Relaxed crystal structures

Hf3O3N2 (Cmcm), relaxed in r2SCAN:
{"group": "Cmcm", "cell": {"a": 4.033, "b": 10.499, "c": 10.52}, "sites": [["Hf", "4c", 0, 0.192, 0.25], ["Hf", "8f", 0, 0.1439, 0.5573], ["O", "4c", 0, 0.7523, 0.25], ["O", "8f", 0, 0.0437, 0.1161], ["N", "8f", 0, 0.3009, 0.0789]]}

Si2ON2 (Cmc21), relaxed in r2SCANh:
{"group": "Cmc2_1", "cell": {"a": 8.869, "b": 5.491, "c": 4.848}, "sites": [["Si", "8b", 0.1768, 0.1506, 0], ["O", "4a", 0, 0.2101, 0.0506], ["N", "8b", 0.2185, 0.124, 0.6553]]}
